Relaxed structures from a DFT study of gaseous Rh(NH2)(chd); name: amido(1,3-cyclohexadiene)rhodium

They can include metastable forms and fragments. An ion may have rearranged or come apart. Learned potentials proposed many of the starting structures.

The neutral form of Rh(NH2)(chd) (6 C, 10 H, 1 N and 1 Rh atoms, singlet), relaxed in ωB97X-D3(BJ):
18
pbc="F F F"
Rh -0.515 -0.367 1.18
N -2.341 -0.886 1.396
H -2.694 -1.125 2.316
H -3.116 -0.838 0.749
C -0.047 0.699 -1.478
C 0.685 -0.658 -1.43
C 1.084 -1.006 -0.005
C 1.553 -0.003 0.893
C 0.812 1.209 0.879
C -0.267 1.237 -0.072
H 0.525 1.443 -2.061
H -1.022 0.595 -1.977
H 0.032 -1.458 -1.812
H 1.583 -0.652 -2.073
H 1.478 -2.018 0.142
H 2.267 -0.216 1.694
H 0.961 1.978 1.642
H -0.976 2.067 0.017

The cation of Rh(NH2)(chd) (6 C, 10 H, 1 N and 1 Rh atoms, charge +1, doublet), relaxed in ωB97X-D3(BJ):
18
pbc="F F F"
Rh -0.594 -0.798 0.886
N -2.326 -0.545 1.566
H -2.788 -1.256 2.13
H -2.912 0.279 1.487
C 0.028 0.657 -1.527
C 0.811 -0.663 -1.483
C 1.478 -0.904 -0.148
C 1.495 0.007 0.893
C 0.434 0.991 0.961
C -0.469 1.011 -0.14
H 0.667 1.485 -1.878
H -0.814 0.585 -2.229
H 0.146 -1.521 -1.708
H 1.586 -0.703 -2.268
H 2.126 -1.784 -0.069
H 2.144 -0.149 1.76
H 0.327 1.636 1.837
H -1.338 1.674 -0.068

The anion of Rh(NH2)(chd) (6 C, 10 H, 1 N and 1 Rh atoms, charge -1, doublet), relaxed in ωB97X-D3(BJ):
18
pbc="F F F"
Rh -0.526 -0.327 1.288
N -2.45 -0.813 1.614
H -2.693 -1.737 1.957
H -3.17 -0.546 0.953
C -0.065 0.668 -1.492
C 0.683 -0.685 -1.384
C 1.051 -1.019 0.057
C 1.537 0.017 0.921
C 0.833 1.263 0.825
C -0.202 1.357 -0.142
H 0.466 1.327 -2.213
H -1.073 0.51 -1.913
H 0.054 -1.499 -1.785
H 1.596 -0.66 -2.015
H 1.488 -2.019 0.193
H 2.283 -0.154 1.705
H 1.006 2.052 1.566
H -0.818 2.266 -0.135
